Relaxed surfaces of LaBiO2I2 (P4mm)

Miller indices refer to the conventional cell with roughly a = 4.1 Å, c = 9.8 Å. A slab's termination, or an adsorbate's site, needn't be the most stable one. Unless it was free, the lattice is the bulk crystal's, which may come from another functional.

A (001) slab (2 Bi, 4 I, 2 La and 4 O atoms), relaxed in r2SCAN+D4 with the first 4 atoms held:
12
Lattice="4.081 0 0 0 4.081 0 0 0 31.0721" pbc="T T F"
Bi 2.04 2.04 12.099
I 0 0 13.952
I 2.04 2.04 17.12
La 0 0 19
I 2.04 2.04 7.781
La 0 0 9.7
O 2.04 0 10.909
O 0 2.04 10.909
O 2.04 0 20.209
O 0 2.04 20.209
Bi 2.04 2.04 21.402
I 0 0 23.238

A (103) slab (5 Bi, 10 I, 5 La and 10 O atoms), relaxed in r2SCAN+D4 with the first 12 atoms held:
30
Lattice="4.081 0 0 0 15.3747 0 0 0 29.163" pbc="T T F"
O 0 1.449 12.762
I 2.04 11.695 12.757
La 0 14.457 13.02
Bi 2.04 2.159 13.696
I 0 4.904 13.937
O 2.04 15.199 13.996
I 2.04 8.446 15.226
O 0 13.574 15.23
La 0 11.207 15.488
Bi 2.04 14.284 16.164
I 0 1.655 16.406
O 2.04 11.949 16.465
I 2.04 3.133 7.612
La 0 5.78 8.428
O 2.04 6.256 9.153
I 2.04 14.984 10.202
O 0 4.726 10.374
La 0 2.39 10.598
I 0 8.075 11.298
Bi 2.04 5.588 11.368
O 2.04 3.037 11.547
O 0 10.346 17.694
I 2.04 5.291 17.961
La 0 7.806 17.966
Bi 2.04 11.102 18.565
O 2.04 8.817 18.936
I 0 13.808 18.884
O 0 7.384 20.244
Bi 2.04 8.069 20.917
I 0 10.585 21.56

A (113) slab (5 Bi, 10 I, 5 La and 10 O atoms), relaxed in r2SCAN+D4 with the first 10 atoms held:
30
Lattice="5.7714 0 0 2.8857 12.7057 0 0 0 26.1547" pbc="T T F"
La 5.771 2.822 11.213
I 2.886 7.901 11.998
I 2.886 12.186 12.044
Bi 2.886 4.578 12.848
O 1.443 2.736 13.104
O 4.329 2.736 13.104
La 2.886 0.856 13.325
I 5.771 5.935 14.11
I 5.771 10.22 14.157
Bi 5.771 2.612 14.96
I 5.771 3.455 7.751
O 1.515 6.65 8.978
O 4.257 6.65 8.978
La 2.886 4.725 9.057
Bi 2.886 8.284 9.096
I 5.771 9.843 9.731
I 2.886 1.399 9.904
Bi 5.771 6.495 10.587
O 1.465 4.661 10.962
O 4.306 4.661 10.962
O 1.453 0.794 15.205
O 4.318 0.794 15.205
La 2.886 11.618 15.564
I 2.886 4.01 16.187
I 2.886 8.245 16.746
Bi 2.886 0.674 17.01
O 4.462 11.508 17.226
O 7.081 11.508 17.226
La 5.771 9.812 17.419
I 5.771 1.955 18.329
